Relaxed structures from a DFT study of the reaction Pb (adatom) + Si (top layer) → Pb (top layer) + Si (adatom) (incorporation of an adatom) on clean Si(001)-2×1, strained by +1.5% in its plane

They can include metastable forms and reference structures, such as a clean host or a free molecule. Learned potentials proposed many of the starting structures, and made any amorphous part.

A slab (H32PbSi112), relaxed in r2SCAN+rVV10 with the first 64 atoms held:
145
Lattice="15.6054 0 0 0 15.6054 0 0 0 25" pbc="T T F"
H 1.951 0.807 6
H 5.852 0.807 6
H 9.753 0.807 6
H 13.655 0.807 6
H 1.951 3.094 6
H 5.852 3.094 6
H 9.753 3.094 6
H 13.655 3.094 6
H 1.951 4.708 6
H 5.852 4.708 6
H 9.753 4.708 6
H 13.655 4.708 6
H 1.951 6.996 6
H 5.852 6.996 6
H 9.753 6.996 6
H 13.655 6.996 6
H 1.951 8.61 6
H 5.852 8.61 6
H 9.753 8.61 6
H 13.655 8.61 6
H 1.951 10.897 6
H 5.852 10.897 6
H 9.753 10.897 6
H 13.655 10.897 6
H 1.951 12.511 6
H 5.852 12.511 6
H 9.753 12.511 6
H 13.655 12.511 6
H 1.951 14.798 6
H 5.852 14.798 6
H 9.753 14.798 6
H 13.655 14.798 6
Si 1.951 1.951 6.955
Si 5.852 1.951 6.955
Si 9.753 1.951 6.955
Si 13.655 1.951 6.955
Si 1.951 5.852 6.955
Si 5.852 5.852 6.955
Si 9.753 5.852 6.955
Si 13.655 5.852 6.955
Si 1.951 9.753 6.955
Si 5.852 9.753 6.955
Si 9.753 9.753 6.955
Si 13.655 9.753 6.955
Si 1.951 13.655 6.955
Si 5.852 13.655 6.955
Si 9.753 13.655 6.955
Si 13.655 13.655 6.955
Si 0 1.951 8.3
Si 3.901 1.951 8.3
Si 7.803 1.951 8.3
Si 11.704 1.951 8.3
Si 0 5.852 8.3
Si 3.901 5.852 8.3
Si 7.803 5.852 8.3
Si 11.704 5.852 8.3
Si 0 9.753 8.3
Si 3.901 9.753 8.3
Si 7.803 9.753 8.3
Si 11.704 9.753 8.3
Si 0 13.655 8.3
Si 3.901 13.655 8.3
Si 7.803 13.655 8.3
Si 11.704 13.655 8.3
Si 15.547 0.002 9.635
Si 3.96 3.9 9.635
Si 3.912 7.797 9.632
Si 7.75 7.803 9.643
Si 11.723 7.799 9.643
Si 15.551 7.795 9.625
Si 3.956 11.711 9.625
Si 7.784 11.707 9.643
Si 11.757 11.704 9.643
Si 15.595 11.71 9.633
Si 7.792 3.908 9.652
Si 11.753 3.908 9.654
Si 15.579 3.904 9.651
Si 3.927 15.602 9.65
Si 7.753 15.599 9.653
Si 11.715 15.599 9.652
Si 1.921 0.001 10.877
Si 1.98 3.901 10.877
Si 9.779 3.924 10.921
Si 1.918 7.799 10.874
Si 9.733 7.797 10.893
Si 1.984 11.708 10.874
Si 9.774 11.708 10.894
Si 9.727 15.582 10.921
Si 13.633 0.008 11.082
Si 5.873 3.894 11.081
Si 13.668 3.914 11.106
Si 5.815 7.79 11.063
Si 13.647 7.786 11.061
Si 5.861 11.721 11.062
Si 13.692 11.717 11.064
Si 5.838 15.593 11.105
Si 1.95 1.951 12.185
Si 9.752 1.95 12.201
Si 1.943 5.851 12.185
Si 9.757 5.885 12.247
Si 1.951 9.754 12.173
Si 9.751 9.752 12.168
Si 9.745 13.621 12.246
Si 1.958 13.657 12.185
Si 13.703 9.746 12.406
Si 5.806 9.76 12.406
Si 5.852 1.947 12.487
Si 13.654 1.954 12.489
Si 5.828 5.844 12.468
Si 13.64 5.871 12.513
Si 5.868 13.636 12.512
Si 13.678 13.663 12.47
Si 7.847 9.703 13.582
Si 11.661 9.804 13.581
Si 7.918 1.846 13.712
Si 0.117 1.852 13.714
Si 3.784 2.051 13.713
Si 11.587 2.055 13.712
Si 3.776 5.743 13.711
Si 7.868 5.931 13.725
Si 0.114 5.961 13.718
Si 0.121 9.651 13.694
Si 3.783 9.856 13.693
Si 3.789 13.548 13.717
Si 11.634 13.581 13.721
Si 0.126 13.765 13.713
Si 11.572 5.863 13.775
Si 7.935 13.644 13.777
Si 0.996 3.906 14.441
Si 2.909 7.802 14.428
Si 0.996 11.706 14.427
Si 2.908 15.602 14.441
Si 8.778 3.908 14.454
Si 10.72 15.602 14.455
Si 10.892 7.93 14.766
Si 8.598 11.575 14.784
Si 8.397 7.887 14.973
Si 11.099 11.623 14.959
Si 0.678 0.005 15.13
Si 3.225 3.898 15.13
Si 11.002 3.931 15.061
Si 0.681 7.812 15.119
Si 3.223 11.696 15.118
Si 8.498 15.576 15.065
Pb 9.761 9.766 16.714

A slab (H32PbSi112), relaxed in r2SCAN+rVV10 with the first 64 atoms held:
145
Lattice="15.6054 0 0 0 15.6054 0 0 0 25" pbc="T T F"
H 1.951 0.807 6
H 5.852 0.807 6
H 9.753 0.807 6
H 13.655 0.807 6
H 1.951 3.094 6
H 5.852 3.094 6
H 9.753 3.094 6
H 13.655 3.094 6
H 1.951 4.708 6
H 5.852 4.708 6
H 9.753 4.708 6
H 13.655 4.708 6
H 1.951 6.996 6
H 5.852 6.996 6
H 9.753 6.996 6
H 13.655 6.996 6
H 1.951 8.61 6
H 5.852 8.61 6
H 9.753 8.61 6
H 13.655 8.61 6
H 1.951 10.897 6
H 5.852 10.897 6
H 9.753 10.897 6
H 13.655 10.897 6
H 1.951 12.511 6
H 5.852 12.511 6
H 9.753 12.511 6
H 13.655 12.511 6
H 1.951 14.798 6
H 5.852 14.798 6
H 9.753 14.798 6
H 13.655 14.798 6
Si 1.951 1.951 6.955
Si 5.852 1.951 6.955
Si 9.753 1.951 6.955
Si 13.655 1.951 6.955
Si 1.951 5.852 6.955
Si 5.852 5.852 6.955
Si 9.753 5.852 6.955
Si 13.655 5.852 6.955
Si 1.951 9.753 6.955
Si 5.852 9.753 6.955
Si 9.753 9.753 6.955
Si 13.655 9.753 6.955
Si 1.951 13.655 6.955
Si 5.852 13.655 6.955
Si 9.753 13.655 6.955
Si 13.655 13.655 6.955
Si 0 1.951 8.3
Si 3.901 1.951 8.3
Si 7.803 1.951 8.3
Si 11.704 1.951 8.3
Si 0 5.852 8.3
Si 3.901 5.852 8.3
Si 7.803 5.852 8.3
Si 11.704 5.852 8.3
Si 0 9.753 8.3
Si 3.901 9.753 8.3
Si 7.803 9.753 8.3
Si 11.704 9.753 8.3
Si 0 13.655 8.3
Si 3.901 13.655 8.3
Si 7.803 13.655 8.3
Si 11.704 13.655 8.3
Si 3.92 0 9.643
Si 15.544 0.001 9.637
Si 3.966 3.902 9.639
Si 11.758 3.903 9.649
Si 3.917 7.8 9.641
Si 7.74 7.8 9.641
Si 11.716 7.803 9.644
Si 15.55 7.797 9.626
Si 3.961 11.707 9.634
Si 7.775 11.708 9.639
Si 11.757 11.704 9.636
Si 15.597 11.71 9.633
Si 11.719 15.601 9.647
Si 7.797 3.904 9.656
Si 15.583 3.905 9.652
Si 7.752 15.6 9.65
Si 1.919 0.004 10.877
Si 1.984 3.905 10.881
Si 9.79 3.912 10.916
Si 1.918 7.799 10.872
Si 9.718 7.77 10.892
Si 1.983 11.706 10.878
Si 9.771 11.7 10.876
Si 9.732 15.588 10.908
Si 5.827 0.004 11.09
Si 13.63 0.009 11.085
Si 5.879 3.906 11.091
Si 13.671 3.915 11.103
Si 5.819 7.794 11.086
Si 13.642 7.779 11.061
Si 5.868 11.705 11.084
Si 13.688 11.722 11.06
Si 9.671 9.744 12.145
Si 9.757 1.941 12.201
Si 1.951 1.953 12.187
Si 1.948 5.856 12.191
Si 1.944 9.75 12.174
Si 9.762 13.618 12.221
Si 1.953 13.658 12.183
Si 9.779 5.852 12.251
Si 13.687 9.751 12.398
Si 5.857 1.954 12.49
Si 13.654 1.956 12.489
Si 5.857 5.851 12.495
Si 13.632 5.867 12.514
Si 5.819 9.752 12.467
Si 5.842 13.656 12.484
Si 13.675 13.662 12.474
Si 11.585 9.738 13.487
Si 0.117 1.856 13.712
Si 7.926 1.868 13.715
Si 3.786 2.058 13.714
Si 11.595 2.069 13.726
Si 3.782 5.757 13.719
Si 0.108 5.965 13.712
Si 7.916 5.968 13.739
Si 7.872 9.627 13.697
Si 0.104 9.651 13.694
Si 3.764 9.85 13.708
Si 3.779 13.555 13.717
Si 11.631 13.584 13.728
Si 0.123 13.769 13.712
Si 7.902 13.765 13.731
Si 11.578 5.861 13.781
Si 2.902 0.007 14.441
Si 0.993 3.913 14.439
Si 8.798 3.929 14.432
Si 0.983 11.705 14.428
Si 8.692 11.675 14.398
Si 10.713 0.023 14.452
Si 2.884 7.803 14.454
Si 10.845 7.877 14.842
Si 10.981 11.613 14.9
Si 0.672 0.009 15.132
Si 8.485 0.013 15.117
Si 3.221 3.906 15.127
Si 11.019 3.933 15.093
Si 0.64 7.814 15.134
Si 3.209 11.7 15.12
Si 8.457 7.829 15.165
Pb 12.41 9.63 16.283

A slab (H32PbSi112), relaxed in r2SCAN+rVV10 with the first 64 atoms held:
145
Lattice="15.6054 0 0 0 15.6054 0 0 0 25" pbc="T T F"
H 1.951 0.807 6
H 5.852 0.807 6
H 9.753 0.807 6
H 13.655 0.807 6
H 1.951 3.094 6
H 5.852 3.094 6
H 9.753 3.094 6
H 13.655 3.094 6
H 1.951 4.708 6
H 5.852 4.708 6
H 9.753 4.708 6
H 13.655 4.708 6
H 1.951 6.996 6
H 5.852 6.996 6
H 9.753 6.996 6
H 13.655 6.996 6
H 1.951 8.61 6
H 5.852 8.61 6
H 9.753 8.61 6
H 13.655 8.61 6
H 1.951 10.897 6
H 5.852 10.897 6
H 9.753 10.897 6
H 13.655 10.897 6
H 1.951 12.511 6
H 5.852 12.511 6
H 9.753 12.511 6
H 13.655 12.511 6
H 1.951 14.798 6
H 5.852 14.798 6
H 9.753 14.798 6
H 13.655 14.798 6
Si 1.951 1.951 6.955
Si 5.852 1.951 6.955
Si 9.753 1.951 6.955
Si 13.655 1.951 6.955
Si 1.951 5.852 6.955
Si 5.852 5.852 6.955
Si 9.753 5.852 6.955
Si 13.655 5.852 6.955
Si 1.951 9.753 6.955
Si 5.852 9.753 6.955
Si 9.753 9.753 6.955
Si 13.655 9.753 6.955
Si 1.951 13.655 6.955
Si 5.852 13.655 6.955
Si 9.753 13.655 6.955
Si 13.655 13.655 6.955
Si 0 1.951 8.3
Si 3.901 1.951 8.3
Si 7.803 1.951 8.3
Si 11.704 1.951 8.3
Si 0 5.852 8.3
Si 3.901 5.852 8.3
Si 7.803 5.852 8.3
Si 11.704 5.852 8.3
Si 0 9.753 8.3
Si 3.901 9.753 8.3
Si 7.803 9.753 8.3
Si 11.704 9.753 8.3
Si 0 13.655 8.3
Si 3.901 13.655 8.3
Si 7.803 13.655 8.3
Si 11.704 13.655 8.3
Si 15.541 0 9.639
Si 3.963 3.901 9.637
Si 7.788 3.906 9.647
Si 15.587 3.901 9.643
Si 3.91 7.797 9.633
Si 7.75 7.802 9.636
Si 11.731 7.799 9.639
Si 15.546 7.8 9.634
Si 3.957 11.71 9.626
Si 7.791 11.704 9.644
Si 11.767 11.707 9.642
Si 15.589 11.706 9.641
Si 7.749 15.604 9.649
Si 11.755 3.907 9.65
Si 3.924 15.602 9.652
Si 11.71 15.603 9.656
Si 1.982 3.897 10.877
Si 9.775 3.919 10.908
Si 1.918 7.801 10.878
Si 9.736 7.807 10.876
Si 1.983 11.708 10.872
Si 9.789 11.737 10.893
Si 1.917 15.602 10.881
Si 9.717 15.594 10.916
Si 5.877 3.892 11.085
Si 13.679 3.898 11.09
Si 5.818 7.785 11.06
Si 13.638 7.802 11.084
Si 5.864 11.727 11.061
Si 13.688 11.713 11.086
Si 5.835 15.592 11.103
Si 13.628 15.601 11.09
Si 9.836 9.762 12.145
Si 1.95 1.948 12.187
Si 9.75 1.961 12.201
Si 1.948 5.848 12.183
Si 9.745 5.888 12.22
Si 1.958 9.757 12.174
Si 1.954 13.651 12.191
Si 9.728 13.655 12.251
Si 5.82 9.756 12.398
Si 5.852 1.946 12.489
Si 13.65 1.947 12.49
Si 5.831 5.845 12.474
Si 13.665 5.851 12.484
Si 13.688 9.755 12.467
Si 5.874 13.64 12.514
Si 13.65 13.656 12.495
Si 7.922 9.769 13.488
Si 0.115 1.843 13.714
Si 7.911 1.832 13.726
Si 3.784 2.046 13.712
Si 11.581 2.033 13.715
Si 3.778 5.738 13.712
Si 11.605 5.742 13.731
Si 7.876 5.923 13.727
Si 0.123 5.952 13.717
Si 0.137 9.656 13.707
Si 3.797 9.855 13.694
Si 11.636 9.879 13.698
Si 3.794 13.542 13.712
Si 11.592 13.539 13.739
Si 0.119 13.749 13.719
Si 7.929 13.646 13.781
Si 0.999 3.895 14.441
Si 2.917 7.802 14.428
Si 10.815 7.832 14.399
Si 2.908 15.594 14.439
Si 10.709 15.578 14.433
Si 8.794 3.879 14.451
Si 1.017 11.704 14.454
Si 8.663 11.63 14.842
Si 8.526 7.893 14.9
Si 3.229 3.892 15.133
Si 11.021 3.889 15.116
Si 0.691 7.807 15.121
Si 3.261 11.692 15.134
Si 0.68 15.601 15.127
Si 8.488 15.573 15.092
Si 11.051 11.678 15.164
Pb 7.097 9.878 16.282

A slab (H32PbSi112), relaxed in r2SCAN+rVV10 with the first 64 atoms held:
145
Lattice="15.6054 0 0 0 15.6054 0 0 0 25" pbc="T T F"
H 1.951 0.807 6
H 5.852 0.807 6
H 9.753 0.807 6
H 13.655 0.807 6
H 1.951 3.094 6
H 5.852 3.094 6
H 9.753 3.094 6
H 13.655 3.094 6
H 1.951 4.708 6
H 5.852 4.708 6
H 9.753 4.708 6
H 13.655 4.708 6
H 1.951 6.996 6
H 5.852 6.996 6
H 9.753 6.996 6
H 13.655 6.996 6
H 1.951 8.61 6
H 5.852 8.61 6
H 9.753 8.61 6
H 13.655 8.61 6
H 1.951 10.897 6
H 5.852 10.897 6
H 9.753 10.897 6
H 13.655 10.897 6
H 1.951 12.511 6
H 5.852 12.511 6
H 9.753 12.511 6
H 13.655 12.511 6
H 1.951 14.798 6
H 5.852 14.798 6
H 9.753 14.798 6
H 13.655 14.798 6
Si 1.951 1.951 6.955
Si 5.852 1.951 6.955
Si 9.753 1.951 6.955
Si 13.655 1.951 6.955
Si 1.951 5.852 6.955
Si 5.852 5.852 6.955
Si 9.753 5.852 6.955
Si 13.655 5.852 6.955
Si 1.951 9.753 6.955
Si 5.852 9.753 6.955
Si 9.753 9.753 6.955
Si 13.655 9.753 6.955
Si 1.951 13.655 6.955
Si 5.852 13.655 6.955
Si 9.753 13.655 6.955
Si 13.655 13.655 6.955
Si 0 1.951 8.3
Si 3.901 1.951 8.3
Si 7.803 1.951 8.3
Si 11.704 1.951 8.3
Si 0 5.852 8.3
Si 3.901 5.852 8.3
Si 7.803 5.852 8.3
Si 11.704 5.852 8.3
Si 0 9.753 8.3
Si 3.901 9.753 8.3
Si 7.803 9.753 8.3
Si 11.704 9.753 8.3
Si 0 13.655 8.3
Si 3.901 13.655 8.3
Si 7.803 13.655 8.3
Si 11.704 13.655 8.3
Si 11.768 0 9.64
Si 3.918 3.905 9.646
Si 7.742 3.901 9.637
Si 11.723 3.901 9.643
Si 15.555 3.907 9.65
Si 3.956 7.802 9.635
Si 7.794 7.797 9.632
Si 11.764 7.801 9.634
Si 15.578 7.799 9.639
Si 3.911 11.703 9.645
Si 7.746 11.711 9.625
Si 11.719 11.707 9.641
Si 15.541 11.706 9.642
Si 3.955 15.603 9.648
Si 7.78 15.602 9.653
Si 15.599 15.603 9.656
Si 1.931 3.914 10.907
Si 9.722 3.898 10.877
Si 1.969 7.804 10.874
Si 9.786 7.801 10.877
Si 1.913 11.73 10.896
Si 9.719 11.709 10.871
Si 1.987 15.59 10.916
Si 9.787 15.602 10.881
Si 5.828 3.892 11.085
Si 13.631 3.897 11.091
Si 5.886 7.785 11.059
Si 13.671 7.802 11.084
Si 5.839 11.727 11.06
Si 13.621 11.713 11.086
Si 5.868 15.592 11.103
Si 13.681 15.601 11.091
Si 9.754 1.949 12.188
Si 1.956 1.956 12.2
Si 9.756 5.849 12.182
Si 1.961 5.883 12.215
Si 1.868 9.754 12.151
Si 9.744 9.757 12.174
Si 9.749 13.65 12.191
Si 1.975 13.65 12.251
Si 5.882 9.757 12.396
Si 5.851 1.946 12.488
Si 13.66 1.948 12.49
Si 5.872 5.846 12.474
Si 13.646 5.852 12.484
Si 13.62 9.755 12.468
Si 5.828 13.64 12.513
Si 13.659 13.656 12.496
Si 3.783 9.772 13.491
Si 3.792 1.836 13.725
Si 11.59 1.846 13.716
Si 0.125 2.038 13.714
Si 7.92 2.045 13.712
Si 7.926 5.737 13.711
Si 0.103 5.753 13.724
Si 3.827 5.929 13.728
Si 11.581 5.953 13.715
Si 11.564 9.659 13.707
Si 0.064 9.889 13.705
Si 7.904 9.856 13.692
Si 0.113 13.545 13.738
Si 7.908 13.543 13.712
Si 11.584 13.75 13.721
Si 3.774 13.645 13.781
Si 10.705 3.896 14.442
Si 0.888 7.844 14.404
Si 8.784 7.802 14.425
Si 0.996 15.584 14.434
Si 8.794 15.594 14.44
Si 2.912 3.885 14.453
Si 10.683 11.706 14.456
Si 3.045 11.632 14.849
Si 3.18 7.898 14.907
Si 0.684 3.897 15.11
Si 8.475 3.892 15.132
Si 11.009 7.809 15.116
Si 8.437 11.692 15.133
Si 3.217 15.576 15.09
Si 11.022 15.602 15.126
Si 0.655 11.686 15.162
Pb 4.62 9.881 16.28

A slab (H32PbSi112), relaxed in r2SCAN+rVV10 with the first 64 atoms held:
145
Lattice="15.6054 0 0 0 15.6054 0 0 0 25" pbc="T T F"
H 1.951 0.807 6
H 5.852 0.807 6
H 9.753 0.807 6
H 13.655 0.807 6
H 1.951 3.094 6
H 5.852 3.094 6
H 9.753 3.094 6
H 13.655 3.094 6
H 1.951 4.708 6
H 5.852 4.708 6
H 9.753 4.708 6
H 13.655 4.708 6
H 1.951 6.996 6
H 5.852 6.996 6
H 9.753 6.996 6
H 13.655 6.996 6
H 1.951 8.61 6
H 5.852 8.61 6
H 9.753 8.61 6
H 13.655 8.61 6
H 1.951 10.897 6
H 5.852 10.897 6
H 9.753 10.897 6
H 13.655 10.897 6
H 1.951 12.511 6
H 5.852 12.511 6
H 9.753 12.511 6
H 13.655 12.511 6
H 1.951 14.798 6
H 5.852 14.798 6
H 9.753 14.798 6
H 13.655 14.798 6
Si 1.951 1.951 6.955
Si 5.852 1.951 6.955
Si 9.753 1.951 6.955
Si 13.655 1.951 6.955
Si 1.951 5.852 6.955
Si 5.852 5.852 6.955
Si 9.753 5.852 6.955
Si 13.655 5.852 6.955
Si 1.951 9.753 6.955
Si 5.852 9.753 6.955
Si 9.753 9.753 6.955
Si 13.655 9.753 6.955
Si 1.951 13.655 6.955
Si 5.852 13.655 6.955
Si 9.753 13.655 6.955
Si 13.655 13.655 6.955
Si 0 1.951 8.3
Si 3.901 1.951 8.3
Si 7.803 1.951 8.3
Si 11.704 1.951 8.3
Si 0 5.852 8.3
Si 3.901 5.852 8.3
Si 7.803 5.852 8.3
Si 11.704 5.852 8.3
Si 0 9.753 8.3
Si 3.901 9.753 8.3
Si 7.803 9.753 8.3
Si 11.704 9.753 8.3
Si 0 13.655 8.3
Si 3.901 13.655 8.3
Si 7.803 13.655 8.3
Si 11.704 13.655 8.3
Si 3.962 0.002 9.636
Si 7.788 0.003 9.643
Si 11.76 0 9.643
Si 15.589 0.002 9.643
Si 3.917 3.901 9.645
Si 7.742 3.901 9.642
Si 11.717 3.901 9.646
Si 15.541 3.901 9.639
Si 3.962 7.801 9.636
Si 7.787 7.799 9.643
Si 11.761 7.802 9.643
Si 15.589 7.801 9.643
Si 3.918 11.704 9.645
Si 7.751 11.704 9.642
Si 11.723 11.704 9.642
Si 15.543 11.704 9.638
Si 1.984 0.001 10.878
Si 9.779 0.004 10.89
Si 1.916 3.901 10.879
Si 9.72 3.902 10.888
Si 1.984 7.802 10.878
Si 9.779 7.798 10.889
Si 1.917 11.704 10.879
Si 9.732 11.704 10.888
Si 5.877 0.007 11.081
Si 13.681 0.002 11.087
Si 5.825 3.901 11.09
Si 13.626 3.901 11.091
Si 5.877 7.795 11.08
Si 13.681 7.801 11.086
Si 5.83 11.704 11.084
Si 13.632 11.704 11.088
Si 1.952 1.95 12.186
Si 9.754 1.954 12.199
Si 9.755 5.85 12.198
Si 1.951 5.852 12.185
Si 1.951 9.752 12.186
Si 9.781 9.753 12.186
Si 1.951 13.656 12.186
Si 9.781 13.655 12.187
Si 5.853 1.951 12.489
Si 13.656 1.952 12.488
Si 5.852 5.85 12.49
Si 13.656 5.851 12.489
Si 5.841 9.745 12.471
Si 13.656 9.748 12.481
Si 5.841 13.662 12.473
Si 13.656 13.66 12.483
Si 3.784 1.848 13.715
Si 11.593 1.859 13.727
Si 0.119 2.052 13.715
Si 7.917 2.069 13.726
Si 0.119 5.749 13.714
Si 7.917 5.732 13.725
Si 11.593 5.946 13.728
Si 3.783 5.955 13.715
Si 3.783 9.647 13.713
Si 11.584 9.686 13.687
Si 7.918 9.786 13.67
Si 0.115 9.855 13.711
Si 0.116 13.552 13.711
Si 7.919 13.621 13.674
Si 11.584 13.722 13.689
Si 3.784 13.762 13.714
Si 8.826 0.036 14.426
Si 2.904 3.901 14.441
Si 10.698 3.902 14.445
Si 0.999 7.804 14.438
Si 8.827 7.766 14.423
Si 2.905 11.705 14.434
Si 1 15.603 14.439
Si 11.022 11.703 14.774
Si 8.634 11.702 14.853
Si 3.229 0.001 15.134
Si 0.676 3.901 15.129
Si 3.227 7.802 15.132
Si 11.044 7.826 15.093
Si 0.678 11.703 15.124
Si 11.044 15.585 15.091
Si 8.469 3.901 15.155
Pb 9.935 11.667 17.274

A slab (H32PbSi112), relaxed in r2SCAN+rVV10 with the first 64 atoms held:
145
Lattice="15.6054 0 0 0 15.6054 0 0 0 25" pbc="T T F"
H 1.951 0.807 6
H 5.852 0.807 6
H 9.753 0.807 6
H 13.655 0.807 6
H 1.951 3.094 6
H 5.852 3.094 6
H 9.753 3.094 6
H 13.655 3.094 6
H 1.951 4.708 6
H 5.852 4.708 6
H 9.753 4.708 6
H 13.655 4.708 6
H 1.951 6.996 6
H 5.852 6.996 6
H 9.753 6.996 6
H 13.655 6.996 6
H 1.951 8.61 6
H 5.852 8.61 6
H 9.753 8.61 6
H 13.655 8.61 6
H 1.951 10.897 6
H 5.852 10.897 6
H 9.753 10.897 6
H 13.655 10.897 6
H 1.951 12.511 6
H 5.852 12.511 6
H 9.753 12.511 6
H 13.655 12.511 6
H 1.951 14.798 6
H 5.852 14.798 6
H 9.753 14.798 6
H 13.655 14.798 6
Si 1.951 1.951 6.955
Si 5.852 1.951 6.955
Si 9.753 1.951 6.955
Si 13.655 1.951 6.955
Si 1.951 5.852 6.955
Si 5.852 5.852 6.955
Si 9.753 5.852 6.955
Si 13.655 5.852 6.955
Si 1.951 9.753 6.955
Si 5.852 9.753 6.955
Si 9.753 9.753 6.955
Si 13.655 9.753 6.955
Si 1.951 13.655 6.955
Si 5.852 13.655 6.955
Si 9.753 13.655 6.955
Si 13.655 13.655 6.955
Si 0 1.951 8.3
Si 3.901 1.951 8.3
Si 7.803 1.951 8.3
Si 11.704 1.951 8.3
Si 0 5.852 8.3
Si 3.901 5.852 8.3
Si 7.803 5.852 8.3
Si 11.704 5.852 8.3
Si 0 9.753 8.3
Si 3.901 9.753 8.3
Si 7.803 9.753 8.3
Si 11.704 9.753 8.3
Si 0 13.655 8.3
Si 3.901 13.655 8.3
Si 7.803 13.655 8.3
Si 11.704 13.655 8.3
Si 15.589 0.001 9.645
Si 3.914 3.899 9.642
Si 7.748 3.907 9.65
Si 15.537 3.905 9.642
Si 3.958 7.797 9.631
Si 7.781 7.793 9.636
Si 11.767 7.797 9.634
Si 15.592 7.797 9.637
Si 3.916 11.708 9.641
Si 7.745 11.71 9.636
Si 11.725 11.71 9.638
Si 15.546 11.708 9.634
Si 3.971 15.602 9.645
Si 7.793 0 9.651
Si 11.714 3.908 9.653
Si 11.753 15.602 9.653
Si 1.987 -0.002 10.879
Si 1.915 3.898 10.879
Si 9.724 3.924 10.914
Si 1.982 7.801 10.876
Si 9.78 7.789 10.864
Si 1.918 11.705 10.878
Si 9.729 11.739 10.871
Si 9.775 15.601 10.918
Si 13.68 0.002 11.09
Si 5.822 3.887 11.086
Si 13.62 3.91 11.1
Si 5.869 7.787 11.069
Si 13.687 7.795 11.074
Si 5.824 11.711 11.077
Si 13.636 11.715 11.078
Si 5.891 15.591 11.103
Si 9.767 9.761 12.093
Si 1.951 1.948 12.189
Si 9.753 1.962 12.197
Si 1.947 5.851 12.182
Si 9.768 5.888 12.241
Si 1.95 9.752 12.183
Si 9.773 13.646 12.247
Si 1.958 13.654 12.188
Si 5.826 9.746 12.434
Si 13.671 9.747 12.44
Si 5.856 1.941 12.495
Si 13.659 1.956 12.486
Si 5.832 5.837 12.475
Si 13.651 5.866 12.506
Si 5.872 13.637 12.516
Si 13.659 13.661 12.492
Si 11.578 9.743 13.564
Si 7.917 9.807 13.564
Si 3.785 1.842 13.719
Si 11.593 1.876 13.712
Si 0.119 2.049 13.717
Si 7.927 2.031 13.721
Si 0.121 5.75 13.716
Si 7.877 5.699 13.732
Si 3.774 5.95 13.713
Si 3.786 9.649 13.704
Si 0.111 9.856 13.704
Si 0.121 13.549 13.713
Si 11.6 13.719 13.728
Si 3.791 13.753 13.718
Si 11.604 5.98 13.799
Si 7.941 13.528 13.786
Si 8.73 7.764 14.321
Si 2.899 3.895 14.441
Si 1 7.807 14.433
Si 2.904 11.701 14.437
Si 0.999 15.6 14.443
Si 10.7 3.917 14.461
Si 8.825 15.593 14.456
Si 11.046 11.676 14.768
Si 10.944 7.954 15.019
Si 8.652 11.567 14.963
Si 11.044 0.005 15.07
Si 0.672 3.899 15.131
Si 8.47 3.874 15.141
Si 3.229 7.805 15.125
Si 0.674 11.698 15.126
Si 3.228 15.601 15.133
Pb 10.235 10.386 17.036
